Relaxed point defects in Sr9O12NaTl5 (P31m)

Each is one defect in a periodic cell, named by the atoms that it adds and removes. Nearby atoms may have rearranged, and its site needn't be the most stable one. Unless it was free, the lattice is the bulk crystal's, which may come from another functional.

One O vacancy (Na3O35Sr27Tl15, charge +2), relaxed in r2SCAN+rVV10:
80
Lattice="9.3847 5.4183 0 0 10.8365 0 0 0 14.8888" pbc="T T T"
Sr 2.076 3.623 0.021
Sr 5.21 5.422 0.003
Sr 2.078 7.212 0.021
Sr 8.341 7.231 0.02
Sr 5.225 9.031 0.023
Sr 8.341 10.837 0.008
Sr 5.227 12.638 0.026
Sr 8.341 14.438 0.022
O 3.126 1.809 1.459
O 0.004 3.613 1.481
O 3.127 5.414 1.464
O 9.383 5.416 1.467
O 0.006 7.218 1.482
O 6.261 7.223 1.469
O 3.127 9.026 1.458
O 6.263 10.833 1.477
O 6.259 14.447 1.469
Sr 1.054 1.801 2.995
Sr 4.177 3.608 3.002
Sr 1.055 5.416 3.017
Sr 7.303 5.415 3.005
Sr 4.177 7.224 2.998
Sr 1.053 9.033 2.996
Sr 7.309 9.028 3.014
Sr 4.171 10.836 2.987
Sr 7.309 12.641 3.01
O 5.22 5.413 4.411
O 2.089 7.235 4.444
O 8.357 7.234 4.428
O 5.209 9.033 4.415
O 2.103 10.834 4.418
O 5.213 12.634 4.42
O 8.357 14.431 4.426
O 2.086 3.597 4.452
O 8.392 10.828 4.497
Na 3.152 5.418 5.63
Na 0.012 10.831 5.599
Na 6.278 10.832 5.608
Tl 0.024 3.559 5.877
Tl 6.258 3.613 5.867
Tl 6.248 7.213 5.866
Tl 0.027 7.266 5.873
Tl 3.158 9.047 5.86
Tl 3.159 12.62 5.861
Tl 1.013 1.904 8.927
Tl 4.17 3.627 8.92
Tl 1.016 5.416 8.949
Tl 7.281 5.421 8.908
Tl 4.173 7.211 8.927
Tl 0.993 8.918 8.917
Tl 7.271 9.065 8.931
Tl 7.265 12.619 8.939
Tl 4.212 10.826 8.977
O 2.047 3.562 10.429
O 5.251 5.418 10.441
O 2.042 7.282 10.428
O 8.337 7.285 10.393
O 5.159 9.039 10.449
O 8.356 10.837 10.432
O 5.159 12.633 10.434
O 8.339 14.391 10.391
Sr 3.115 5.419 11.861
Sr 9.258 5.417 11.939
Sr 6.255 7.238 11.871
Sr 9.37 9.044 11.904
Sr 6.261 10.835 11.905
Sr 9.368 12.628 11.906
Sr 6.253 14.436 11.873
Sr 3.169 1.901 11.98
Sr 3.164 8.94 11.98
O 1.04 1.763 13.291
O 4.16 3.613 13.34
O 7.309 5.416 13.334
O 4.158 7.225 13.337
O 1.035 9.071 13.297
O 4.134 10.838 13.306
O 1.058 5.418 13.36
O 7.288 9.025 13.367
O 7.286 12.648 13.365
Sr 2.075 10.837 14.887

One O vacancy (Na3O35Sr27Tl15, charge +1, atomic moments summing to 0.4 μB), relaxed in r2SCAN+rVV10:
80
Lattice="9.3847 5.4183 0 0 10.8365 0 0 0 14.8888" pbc="T T T"
Sr 2.079 3.618 0.016
Sr 5.212 5.419 0.003
Sr 2.081 7.215 0.017
Sr 8.34 7.228 0.021
Sr 5.222 9.032 0.015
Sr 2.079 10.838 -0.001
Sr 8.335 10.838 0.002
Sr 5.225 12.639 0.014
Sr 8.337 14.441 0.021
O 0.001 3.612 1.47
O 3.126 5.414 1.459
O 0.002 7.222 1.473
O 6.258 7.225 1.464
O 3.127 9.03 1.464
O 0 10.833 1.467
O 6.253 10.834 1.467
O 3.131 12.642 1.463
O 6.255 14.445 1.467
Sr 1.049 1.807 2.993
Sr 4.173 3.611 2.996
Sr 1.04 5.416 3.007
Sr 7.298 5.418 2.996
Sr 4.174 7.223 2.992
Sr 1.048 9.026 2.997
Sr 7.306 9.033 3.007
Sr 4.169 10.835 2.995
Sr 7.305 12.638 3.005
O 2.089 3.607 4.42
O 5.216 5.415 4.404
O 2.088 7.221 4.417
O 8.349 7.226 4.409
O 5.213 9.028 4.401
O 2.089 10.834 4.405
O 8.354 10.835 4.443
O 5.212 12.639 4.408
O 8.346 14.444 4.411
Na 3.142 5.416 5.616
Na 0.002 10.835 5.6
Na 6.254 10.831 5.622
Tl 3.145 9.033 5.849
Tl 0.019 3.591 5.863
Tl 6.256 3.611 5.861
Tl 0.014 7.243 5.861
Tl 6.256 7.221 5.859
Tl 3.141 12.629 5.853
Tl 0.984 1.871 8.927
Tl 4.165 3.611 8.937
Tl 7.294 5.419 8.948
Tl 4.181 7.225 8.947
Tl 1.003 8.937 8.9
Tl 7.3 9.057 8.927
Tl 4.219 10.821 8.927
Tl 7.276 12.64 8.948
Tl 1.034 5.417 8.953
O 2.056 3.576 10.444
O 2.064 7.271 10.449
O 8.365 10.841 10.442
O 5.18 12.657 10.448
O 8.354 14.431 10.441
O 5.239 5.416 10.457
O 8.333 7.233 10.474
O 5.181 9.007 10.47
Sr 3.114 5.418 11.865
Sr 6.257 7.233 11.882
Sr 9.374 9.037 11.897
Sr 6.256 10.833 11.88
Sr 9.38 12.637 11.897
Sr 6.258 14.44 11.88
Sr 3.167 1.885 11.962
Sr 9.285 5.418 11.956
Sr 3.168 8.954 11.967
O 1.05 1.776 13.322
O 4.161 3.61 13.344
O 1.047 9.06 13.328
O 4.143 10.839 13.323
O 1.053 5.417 13.371
O 7.313 5.412 13.355
O 4.154 7.225 13.35
O 7.291 9.031 13.375
O 7.291 12.643 13.367

One Na vacancy (Na2O36Sr27Tl15, charge -1), relaxed in r2SCAN+rVV10:
80
Lattice="9.3847 5.4183 0 0 10.8365 0 0 0 14.8888" pbc="T T T"
Sr 2.082 3.606 0.022
Sr 5.218 5.419 0.021
Sr 2.086 7.227 0.02
Sr 8.348 7.219 0.022
Sr 2.08 10.837 0.022
Sr 8.345 14.453 0.02
O 6.257 10.834 1.391
O 3.131 1.812 1.459
O 0.006 3.616 1.46
O 6.249 3.614 1.459
O 3.128 5.416 1.475
O 0.007 7.218 1.459
O 6.25 7.22 1.458
O 3.13 9.021 1.46
O 0 10.833 1.485
Sr 7.283 9.055 2.945
Sr 4.203 10.837 2.945
Sr 7.284 12.613 2.944
Sr 4.175 3.603 3.003
Sr 1.035 5.416 3.004
Sr 4.178 7.229 3.001
Sr 1.023 1.768 3.075
Sr 7.337 5.418 3.072
Sr 1.025 9.06 3.075
O 8.268 7.351 4.329
O 2.235 10.834 4.329
O 8.266 14.319 4.328
O 2.083 3.606 4.407
O 5.219 5.413 4.407
O 2.086 7.222 4.407
O 5.221 9.04 4.383
O 8.328 10.832 4.385
O 5.221 12.63 4.386
Na 3.131 5.414 5.606
Na 6.256 10.835 5.579
Tl 6.302 7.238 5.844
Tl 9.348 8.995 5.847
Tl 3.121 9.077 5.843
Tl 3.119 12.591 5.844
Tl 9.345 12.673 5.841
Tl 6.307 14.429 5.846
Tl 1.047 1.809 8.933
Tl 7.3 5.417 8.936
Tl 1.042 9.031 8.935
Tl 4.168 3.615 8.968
Tl 1.047 5.417 8.968
Tl 4.171 7.222 8.969
Tl 7.3 9.027 8.966
Tl 4.167 10.835 8.967
Tl 7.303 12.649 8.967
O 2.08 3.602 10.48
O 5.229 5.419 10.478
O 2.079 7.239 10.477
O 8.326 7.255 10.465
O 5.201 9.007 10.475
O 2.119 10.837 10.466
O 8.373 10.837 10.473
O 5.199 12.671 10.473
O 8.328 14.423 10.469
Sr 0 0 11.886
Sr 3.124 1.809 11.905
Sr 0.005 3.609 11.906
Sr 6.258 3.619 11.906
Sr 3.129 5.418 11.906
Sr 0.006 7.227 11.906
Sr 6.259 7.218 11.905
Sr 3.123 9.028 11.906
Sr 6.258 10.835 11.888
O 1.038 1.795 13.375
O 4.168 3.617 13.375
O 1.051 5.417 13.374
O 7.312 5.418 13.378
O 4.169 7.218 13.372
O 1.037 9.04 13.377
O 7.299 9.03 13.366
O 4.173 10.836 13.365
O 7.299 12.642 13.364
Sr 5.21 9.022 14.87
Sr 8.351 10.836 14.869
Sr 5.211 12.648 14.871

One Sr vacancy (Na3O36Sr26Tl15, charge -2), relaxed in r2SCAN+rVV10:
80
Lattice="9.3847 5.4183 0 0 10.8365 0 0 0 14.8888" pbc="T T T"
Sr 2.1 7.244 0.019
Sr 5.185 9.029 0.017
Sr 2.097 10.81 0.016
O 6.257 3.612 1.46
O 3.143 5.412 1.489
O 6.251 7.21 1.49
O 9.383 9.03 1.47
O 6.252 10.843 1.49
O 3.141 12.64 1.491
O 9.375 12.65 1.492
O 9.377 16.24 1.487
O 3.128 9.029 1.559
Sr 1.043 1.805 2.95
Sr 4.171 3.605 2.958
Sr 1.042 5.416 2.953
Sr 7.298 5.419 2.957
Sr 4.176 7.22 2.996
Sr 1.039 9.024 2.998
Sr 7.3 9.024 2.955
Sr 4.171 10.84 2.997
Sr 7.299 12.64 2.956
O 2.084 3.611 4.389
O 5.205 5.422 4.394
O 2.086 7.205 4.412
O 8.346 7.219 4.389
O 5.227 9.035 4.414
O 2.072 10.841 4.413
O 8.34 10.829 4.387
O 5.211 12.625 4.398
O 8.352 14.449 4.392
Na 3.126 5.397 5.601
Na 9.369 5.422 5.6
Na 6.275 10.839 5.602
Tl 0 3.608 5.846
Tl 3.124 1.81 5.861
Tl 6.265 7.217 5.859
Tl 3.129 9.026 5.868
Tl 9.377 12.631 5.858
Tl 6.258 14.444 5.85
Tl 4.21 3.614 8.947
Tl 7.288 5.381 8.945
Tl 7.277 12.672 8.945
Tl 1.011 1.872 9.009
Tl 1.002 5.361 9.011
Tl 4.182 7.205 9.007
Tl 1.02 9.027 9.007
Tl 7.371 9.023 9.014
Tl 4.181 10.849 9.007
O 2.241 3.591 10.309
O 8.241 7.103 10.313
O 8.288 10.981 10.313
O 5.225 5.443 10.501
O 2.076 7.249 10.473
O 5.202 9.011 10.472
O 2.11 10.834 10.468
O 5.194 12.645 10.494
O 8.359 14.429 10.503
Sr 0.009 0.084 11.893
Sr 3.053 1.836 11.901
Sr 6.257 3.614 11.889
Sr 3.049 5.377 11.894
Sr 0.009 7.141 11.906
Sr 6.323 7.272 11.907
Sr 3.129 9.033 11.924
Sr 6.327 10.78 11.896
O 4.167 3.611 13.378
O 7.306 5.418 13.379
O 4.166 7.22 13.38
O 1.043 9.033 13.383
O 4.177 10.838 13.383
O 7.295 12.635 13.376
O 1.124 1.659 13.504
O 1.129 5.554 13.507
O 7.134 9.035 13.509
Sr 2.035 3.609 14.796
Sr 8.369 7.265 14.794
Sr 8.365 10.794 14.794
Sr 5.204 5.428 14.855
Sr 5.212 12.627 14.863
Sr 8.355 14.446 14.856

One Tl vacancy (Na3O36Sr27Tl14, charge -1), relaxed in r2SCAN+rVV10:
80
Lattice="9.3847 5.4183 0 0 10.8365 0 0 0 14.8888" pbc="T T T"
Sr 5.201 5.42 0.002
Sr 8.346 7.227 0.005
Sr 8.344 14.445 0.004
O 0.008 3.617 1.483
O 3.125 5.416 1.48
O 0.007 7.218 1.481
O 6.254 7.232 1.479
O 3.129 9.034 1.465
O 0.012 10.835 1.475
O 6.256 10.837 1.46
O 3.131 12.641 1.465
O 6.252 14.439 1.474
Sr 1.056 1.809 2.982
Sr 4.177 3.603 2.982
Sr 1.054 5.42 2.991
Sr 7.301 5.415 2.977
Sr 4.174 7.233 2.98
Sr 1.054 9.027 2.985
Sr 7.308 9.035 2.979
Sr 4.173 10.837 2.968
Sr 7.308 12.641 2.977
O 2.112 3.602 4.418
O 5.216 5.418 4.384
O 2.11 7.238 4.43
O 8.348 7.214 4.387
O 5.227 9.04 4.39
O 2.088 10.835 4.386
O 8.348 10.838 4.399
O 5.23 12.631 4.388
O 8.349 14.456 4.39
Na 3.157 5.418 5.618
Na 0.012 10.836 5.598
Na 6.28 10.836 5.595
Tl 6.265 14.448 5.848
Tl 0.012 3.599 5.86
Tl 0.003 7.239 5.868
Tl 6.264 7.223 5.85
Tl 3.161 9.059 5.878
Tl 3.162 12.62 5.872
Tl 1.069 1.731 8.985
Tl 4.199 3.555 8.977
Tl 1.031 5.417 8.959
Tl 7.29 5.412 8.988
Tl 4.204 7.283 8.976
Tl 7.205 9.023 8.983
Tl 1.067 9.105 8.983
Tl 7.199 12.635 8.973
O 2.069 3.591 10.464
O 5.248 5.418 10.476
O 2.07 7.248 10.463
O 8.312 7.238 10.472
O 5.27 8.889 10.499
O 1.919 10.839 10.534
O 8.354 10.837 10.462
O 5.266 12.784 10.495
O 8.307 14.431 10.466
Sr 3.137 9.073 11.795
Sr 6.21 10.835 11.793
Sr 3.139 12.603 11.804
Sr 6.259 3.63 11.931
Sr 3.132 5.418 11.869
Sr 9.339 5.413 11.925
Sr 6.261 7.203 11.93
Sr 9.376 9.025 11.882
Sr 9.378 12.65 11.879
O 4.173 10.833 13.35
O 1.035 1.811 13.385
O 4.155 3.618 13.384
O 1.046 5.418 13.368
O 4.156 7.221 13.38
O 1.037 9.025 13.39
O 7.298 9.039 13.384
O 7.3 12.631 13.382
O 7.292 5.418 13.455
Sr 2.087 3.607 14.858
Sr 2.09 7.225 14.861
Sr 5.21 9.035 14.856
Sr 2.087 10.84 14.852
Sr 8.336 10.835 14.86
Sr 5.207 12.633 14.851

One interstitial O atom (Na3O37Sr27Tl15, charge -2), relaxed in r2SCAN+rVV10:
82
Lattice="9.3847 5.4183 0 0 10.8365 0 0 0 14.8888" pbc="T T T"
Sr 2.078 3.597 0.006
Sr 5.223 5.422 0.009
Sr 2.082 7.238 0.01
O 3.121 1.802 1.477
O 0 3.609 1.475
O 6.264 3.62 1.476
O 3.125 5.414 1.481
O 0.002 7.23 1.477
O 6.267 7.22 1.475
O 3.12 9.037 1.477
O 6.258 10.832 1.473
O 9.383 16.252 1.459
Sr 1.04 1.804 2.981
Sr 4.176 3.603 2.987
Sr 1.034 5.417 2.99
Sr 7.302 5.42 2.984
Sr 4.176 7.229 2.981
Sr 1.042 9.031 2.983
Sr 7.301 9.027 2.969
Sr 4.174 10.837 2.966
Sr 7.298 12.642 2.962
O 2.092 3.618 4.395
O 5.203 5.417 4.391
O 2.093 7.213 4.39
O 8.336 7.234 4.357
O 5.222 9.042 4.372
O 2.103 10.835 4.353
O 8.324 10.835 4.373
O 5.223 12.626 4.374
O 8.334 14.435 4.353
Na 3.129 5.418 5.63
Na 0.01 10.834 5.6
Na 6.256 10.834 5.596
Tl 3.134 9.047 5.848
Tl 9.37 12.645 5.847
Tl 6.267 14.438 5.849
Tl 6.273 7.232 5.851
Tl 9.372 9.019 5.855
Tl 3.128 12.624 5.857
O 0.001 0.017 7.774
Tl 1.059 1.818 8.705
Tl 7.284 5.371 8.704
Tl 1.021 9.005 8.703
Tl 7.318 8.984 8.98
Tl 4.128 10.831 8.981
Tl 7.316 12.665 8.984
Tl 4.126 3.687 9.065
Tl 1.131 5.419 9.069
Tl 4.126 7.148 9.078
O 8.303 7.296 10.454
O 5.207 9.021 10.492
O 2.161 10.836 10.455
O 8.353 10.84 10.489
O 5.211 12.654 10.489
O 8.308 14.388 10.463
O 2.157 3.741 10.668
O 5.067 5.43 10.665
O 2.165 7.104 10.665
Sr 9.383 5.423 11.738
Sr 3.118 1.823 11.873
Sr 0.017 3.614 11.875
Sr 6.25 3.637 11.872
Sr 0.022 7.231 11.874
Sr 6.253 7.208 11.876
Sr 3.115 9.019 11.876
Sr 6.257 10.835 11.89
Sr 3.128 5.42 12.081
O 1.036 1.793 13.369
O 7.314 5.419 13.378
O 1.035 9.045 13.375
O 7.295 9.038 13.398
O 4.179 10.838 13.395
O 7.294 12.64 13.389
O 4.195 3.576 13.475
O 1.001 5.422 13.477
O 4.192 7.263 13.475
Sr 8.351 7.218 14.848
Sr 2.076 10.839 14.848
Sr 8.347 14.452 14.846
Sr 5.213 9.032 14.879
Sr 8.335 10.842 14.875
Sr 5.219 12.639 14.881

One interstitial O atom (Na3O37Sr27Tl15, charge -1, atomic moments summing to 0.8 μB), loosely relaxed in r2SCAN+rVV10:
82
Lattice="9.3847 5.4183 0 0 10.8365 0 0 0 14.8888" pbc="T T T"
Sr 2.079 3.598 0.018
Sr 2.08 7.222 0.001
O 6.257 3.613 1.478
O 3.129 5.413 1.475
O 6.257 7.211 1.473
O 3.118 9.029 1.467
O 9.38 9.021 1.474
O -0.001 10.829 1.462
O 6.249 10.826 1.465
O 3.124 12.63 1.473
O 9.384 12.644 1.477
Sr 1.041 1.801 2.985
Sr 4.168 3.599 2.993
Sr 1.037 5.411 2.991
Sr 7.304 5.414 2.995
Sr 4.169 7.226 2.986
Sr 1.041 9.029 2.995
Sr 7.294 9.028 2.975
Sr 4.172 10.829 2.978
Sr 7.294 12.635 2.978
O 2.084 3.61 4.402
O 5.205 5.412 4.399
O 2.086 7.212 4.401
O 8.336 7.237 4.37
O 5.216 9.031 4.386
O 2.101 10.836 4.372
O 8.332 10.826 4.394
O 5.21 12.625 4.397
O 8.336 14.434 4.382
Na 0.019 0.032 5.634
Na 3.126 5.412 5.625
Na 6.253 10.825 5.599
Tl 6.256 14.432 5.849
Tl 3.098 1.788 5.873
Tl 6.272 7.226 5.853
Tl 3.13 9.042 5.851
Tl 9.383 8.996 5.873
Tl 9.37 12.631 5.851
O 0.142 0.281 7.831
Tl 7.333 5.407 8.756
Tl 1.022 9.065 8.754
Tl 1.071 1.852 9
Tl 4.201 3.677 9.004
Tl 1.084 5.474 9.01
Tl 4.134 7.16 9.045
Tl 7.306 9.022 8.956
Tl 4.169 10.839 8.956
Tl 7.316 12.67 8.974
O 8.353 7.28 10.423
O 2.124 10.875 10.418
O 8.322 14.412 10.447
O 2.094 3.625 10.541
O 5.203 9.014 10.476
O 8.361 10.842 10.474
O 5.207 12.661 10.476
O 5.088 5.411 10.608
O 2.141 7.111 10.607
Sr 9.381 16.244 11.811
Sr 6.254 3.629 11.878
Sr 0.016 7.229 11.877
Sr 6.249 7.199 11.866
Sr 3.108 9.015 11.865
Sr 9.375 9.035 11.901
Sr 6.254 10.83 11.887
Sr 3.134 12.631 11.905
Sr 3.108 5.383 12.002
O 1.032 1.796 13.365
O 4.176 3.573 13.433
O 1.007 5.404 13.434
O 7.318 5.417 13.365
O 4.172 7.23 13.41
O 1.032 9.041 13.367
O 7.293 9.027 13.376
O 4.176 10.827 13.379
O 7.295 12.634 13.376
Sr 5.218 5.412 14.884
Sr 8.339 7.212 14.87
Sr 5.209 9.012 14.87
Sr 2.075 10.831 14.862
Sr 8.333 10.838 14.887
Sr 5.221 12.638 14.886
Sr 8.338 14.444 14.868

One interstitial Na atom (Na4O36Sr27Tl15, charge +1), loosely relaxed in r2SCAN+rVV10:
82
Lattice="9.3847 5.4183 0 0 10.8365 0 0 0 14.8888" pbc="T T T"
Sr 2.086 10.838 0.009
Sr 8.335 10.842 0.014
Sr 5.21 12.63 0.001
Sr 8.351 14.44 0.001
O 6.255 3.617 1.436
O 3.133 5.416 1.439
O 6.258 7.22 1.441
O 0.004 3.607 1.486
O 0.009 7.226 1.491
O 3.119 9.038 1.5
O 0.016 10.834 1.491
O 6.228 10.83 1.486
O 3.12 12.631 1.5
Sr 4.194 3.635 2.916
Sr 7.281 5.415 2.913
Sr 4.194 7.197 2.914
Sr 1.043 1.804 3.013
Sr 1.047 5.414 2.979
Sr 1.043 9.033 3.017
Sr 7.295 9.033 2.971
Sr 4.135 10.836 3.024
Sr 7.291 12.637 2.964
O 2.132 3.634 4.375
O 5.236 5.416 4.382
O 2.131 7.194 4.374
O 8.305 7.229 4.37
O 5.216 8.996 4.372
O 8.337 10.834 4.414
O 5.214 12.671 4.377
O 8.304 14.434 4.365
O 2.021 10.833 4.636
Na 9.096 5.413 5.477
Na 3.165 5.417 5.567
Na 6.246 10.833 5.598
Tl 3.29 2.093 5.787
Tl 6.288 3.64 5.837
Tl 6.286 7.19 5.838
Tl 3.296 8.735 5.783
Tl 9.364 9.038 5.858
Tl 9.363 12.628 5.857
Na 1.931 10.831 7.003
Tl 4.186 3.619 8.967
Tl 1.03 5.417 8.964
Tl 7.296 5.416 8.961
Tl 4.186 7.221 8.967
Tl 7.302 9.048 8.962
Tl 7.304 12.623 8.963
Tl 1.001 1.897 9.077
Tl 1.001 8.939 9.079
Tl 4.224 10.833 9.054
O 2.044 3.587 10.471
O 5.258 5.422 10.472
O 2.042 7.255 10.473
O 8.35 7.273 10.465
O 5.207 9.04 10.466
O 2.098 10.839 10.469
O 8.37 10.836 10.461
O 5.204 12.636 10.462
O 8.356 14.404 10.468
Sr 3.124 1.803 11.918
Sr 3.124 5.415 11.888
Sr 9.383 5.42 11.91
Sr 6.267 7.231 11.905
Sr 3.124 9.037 11.917
Sr 9.376 9.044 11.939
Sr 6.27 10.834 11.918
Sr 9.375 12.625 11.943
Sr 6.263 14.443 11.897
O 1.039 1.8 13.378
O 4.169 3.612 13.361
O 1.047 5.416 13.392
O 7.312 5.413 13.366
O 4.164 7.224 13.353
O 1.039 9.038 13.378
O 7.297 9.039 13.392
O 4.176 10.837 13.374
O 7.292 12.637 13.388
Sr 5.212 5.425 14.835
Sr 2.082 3.606 14.886
Sr 2.084 7.227 14.883
Sr 8.349 7.224 14.886
Sr 5.206 9.035 14.882

One interstitial Sr atom (Na3O36Sr28Tl15, charge +2), relaxed in r2SCAN+rVV10:
82
Lattice="9.3847 5.4183 0 0 10.8365 0 0 0 14.8888" pbc="T T T"
Sr 5.187 5.471 0.021
Sr 2.069 7.261 0.04
Sr 8.312 7.27 0.029
Sr 5.195 9.075 0.049
Sr 2.062 10.878 0.047
Sr 8.32 10.866 0.036
Sr 5.182 12.678 0.037
Sr 2.062 3.655 0.066
O 3.101 1.835 1.541
O 6.234 3.645 1.476
O 3.117 5.473 1.532
O 9.356 5.451 1.487
O 6.233 7.269 1.527
O 3.114 9.068 1.532
O 9.366 9.062 1.539
O 6.232 10.864 1.525
O 9.362 12.669 1.484
Sr 7.283 5.415 2.919
Sr 0.986 9.051 2.927
Sr 7.291 12.696 2.916
Sr 1.018 1.832 3.014
Sr 4.148 3.653 2.993
Sr 1.043 5.44 3.01
Sr 4.167 7.29 3.031
Sr 7.289 9.065 3.033
Sr 4.152 10.862 3.039
O 5.227 5.44 4.424
O 8.299 7.167 4.431
O 2.035 7.263 4.427
O 1.999 10.832 4.424
O 8.381 10.9 4.401
O 5.192 12.73 4.39
O 8.304 14.452 4.421
O 2.102 3.588 4.52
O 5.249 9.084 4.483
Na 6.495 11.308 5.511
Na 9.323 5.417 5.61
Na 3.118 5.447 5.658
Tl 6.439 6.883 5.797
Tl 3.149 1.825 5.879
Tl 2.549 9.051 5.864
Tl 9.383 9.066 5.915
Tl 9.302 12.645 5.863
Tl 6.248 14.437 5.859
Tl 5.259 9.263 6.798
Tl 0.966 1.881 9.044
Tl 4.108 3.739 9.007
Tl 1.033 5.47 9.006
Tl 7.268 5.46 8.997
Tl 0.956 9.056 9.044
Tl 7.279 12.682 9.014
Tl 4.109 7.272 9.083
Tl 7.424 9.085 9.101
Sr 4.044 11.001 9.151
O 5.118 9.166 10.44
O 2.043 3.645 10.502
O 5.179 5.496 10.472
O 2.065 7.289 10.502
O 8.338 7.278 10.535
O 2.088 10.897 10.514
O 8.358 10.889 10.518
O 5.12 12.7 10.467
O 8.287 14.441 10.483
Sr 6.211 3.657 11.934
Sr 9.358 5.457 11.945
Sr 6.222 7.298 11.935
Sr 3.075 1.886 12.021
Sr 3.092 5.464 11.958
Sr 3.09 9.071 11.999
Sr 9.372 9.081 11.986
Sr 6.239 10.887 11.975
Sr 9.363 12.682 11.962
O 1.011 1.847 13.437
O 4.139 3.668 13.423
O 1.03 5.459 13.43
O 7.262 5.473 13.384
O 4.149 7.267 13.406
O 1.016 9.075 13.416
O 7.266 9.082 13.406
O 4.148 10.886 13.42
O 7.265 12.684 13.4
Sr 8.313 14.49 14.864

One interstitial Sr atom (Na3O36Sr28Tl15, charge +3, atomic moments summing to 0.8 μB), relaxed in r2SCAN+rVV10:
82
Lattice="9.3847 5.4183 0 0 10.8365 0 0 0 14.8888" pbc="T T T"
Sr 5.18 5.469 0.023
Sr 2.066 7.262 0.038
Sr 8.318 7.271 0.033
Sr 2.054 10.886 0.038
Sr 8.318 10.874 0.049
Sr 5.184 12.685 0.036
Sr 2.056 3.66 0.072
Sr 5.187 9.074 0.051
O 3.095 1.843 1.54
O 6.23 3.64 1.475
O 9.363 5.447 1.49
O 3.107 5.476 1.542
O 6.238 7.269 1.53
O 3.105 9.075 1.535
O 6.228 10.859 1.533
O 9.366 12.672 1.499
O 9.367 9.067 1.565
Sr 7.29 5.398 2.901
Sr 0.978 9.051 2.925
Sr 7.289 12.688 2.934
Sr 1.016 1.833 3.022
Sr 4.147 3.655 2.996
Sr 1.038 5.452 3.033
Sr 4.175 7.29 3.009
Sr 7.28 9.062 3.04
Sr 4.153 10.883 3.013
O 5.233 5.432 4.41
O 8.299 7.147 4.437
O 8.372 10.887 4.429
O 5.185 12.732 4.408
O 8.307 14.45 4.429
O 2.087 3.601 4.544
O 2.076 7.306 4.485
O 5.194 9.103 4.535
O 2.02 10.819 4.451
Na 6.426 11.217 5.509
Na 9.355 16.223 5.624
Na 3.134 5.452 5.67
Tl 6.46 6.81 5.755
Tl 2.751 9.098 5.76
Tl 3.153 1.866 5.895
Tl 9.352 9.077 5.923
Tl 9.304 12.674 5.897
Tl 6.261 14.409 5.86
Tl 5.361 9.07 6.946
Tl 0.974 1.91 9.015
Tl 4.106 3.736 9.004
Tl 1.038 5.461 8.975
Tl 7.25 5.471 8.971
Tl 0.987 9.074 9.013
Tl 7.261 12.71 8.976
Tl 4.083 7.22 9.103
Sr 4.034 11.015 9.132
Tl 7.359 9.11 9.219
O 5.156 9.168 10.422
O 5.119 12.711 10.449
O 8.305 14.451 10.423
O 2.034 3.65 10.489
O 5.175 5.502 10.471
O 2.069 7.293 10.479
O 8.292 7.343 10.49
O 2.082 10.896 10.5
O 8.326 10.855 10.478
Sr 6.211 3.663 11.924
Sr 9.35 5.471 11.926
Sr 9.361 12.682 11.937
Sr 3.073 1.888 12.012
Sr 3.085 5.459 11.967
Sr 6.208 7.293 11.966
Sr 3.087 9.08 11.993
Sr 9.378 9.088 12.007
Sr 6.223 10.906 11.997
O 1.004 1.851 13.42
O 4.139 3.669 13.417
O 1.019 5.469 13.421
O 7.264 5.476 13.374
O 4.14 7.271 13.401
O 1.003 9.08 13.382
O 7.264 9.088 13.408
O 4.144 10.887 13.415
O 7.273 12.691 13.383
Sr 8.31 14.488 14.857

One interstitial Sr atom (Na3O36Sr28Tl15, charge +1, atomic moments summing to 0.5 μB), relaxed in r2SCAN+rVV10:
82
Lattice="9.3847 5.4183 0 0 10.8365 0 0 0 14.8888" pbc="T T T"
Sr 5.181 5.481 0.03
Sr 8.305 7.278 0.037
Sr 2.056 10.886 0.041
Sr 8.311 10.87 0.043
Sr 5.176 12.693 0.031
Sr 2.055 3.671 0.056
Sr 2.068 7.268 0.051
Sr 5.189 9.079 0.059
O 3.089 1.867 1.497
O 6.233 3.668 1.474
O 3.107 5.489 1.526
O 9.345 5.461 1.482
O 6.229 7.27 1.526
O 3.102 9.073 1.513
O 9.357 9.079 1.524
O 6.229 10.884 1.495
O 9.354 12.679 1.481
Sr 0.986 9.062 2.927
Sr 7.276 12.705 2.92
Sr 1.018 1.857 2.997
Sr 4.14 3.684 2.993
Sr 7.272 5.443 2.964
Sr 1.03 5.456 3.016
Sr 4.129 10.902 2.997
Sr 4.182 7.307 3.086
Sr 7.265 9.076 3.055
O 5.165 12.744 4.342
O 5.196 5.426 4.444
O 8.353 7.236 4.394
O 2.027 7.284 4.428
O 5.176 9.204 4.387
O 2 10.858 4.397
O 8.352 10.915 4.398
O 8.316 14.451 4.395
O 2.083 3.62 4.492
Na 6.418 11.309 5.513
Na 9.373 5.424 5.574
Na 3.117 5.462 5.654
Tl 3.145 1.846 5.865
Tl 2.612 9.111 5.859
Tl 9.357 9.053 5.891
Tl 9.303 12.661 5.859
Tl 6.249 14.393 5.872
Tl 6.652 6.589 6.016
Tl 5.37 9.06 6.69
Tl 0.963 1.871 9.042
Tl 4.112 3.728 9.009
Tl 1.025 5.469 9.016
Tl 7.298 12.676 9.009
Tl 7.285 5.424 9.065
Tl 4.098 7.235 9.076
Tl 0.955 9.038 9.051
Tl 7.417 9.098 9.092
Sr 4.081 10.939 9.098
O 5.122 9.144 10.442
O 5.116 12.68 10.448
O 2.041 3.643 10.511
O 5.153 5.475 10.523
O 2.038 7.288 10.53
O 2.106 10.889 10.497
O 8.363 10.893 10.547
O 8.313 14.444 10.543
O 8.344 7.267 10.558
Sr 6.208 3.651 11.938
Sr 6.218 7.289 11.936
Sr 3.077 1.877 11.996
Sr 3.082 5.465 11.967
Sr 9.368 5.458 11.954
Sr 3.088 9.067 11.992
Sr 9.368 9.077 11.987
Sr 6.238 10.888 11.971
Sr 9.359 12.681 11.983
O 1.013 1.85 13.435
O 4.135 3.667 13.418
O 1.021 5.46 13.438
O 7.261 5.472 13.392
O 4.146 7.274 13.411
O 1.018 9.083 13.428
O 7.257 9.082 13.406
O 4.146 10.887 13.415
O 7.253 12.688 13.408
Sr 8.307 14.501 14.88
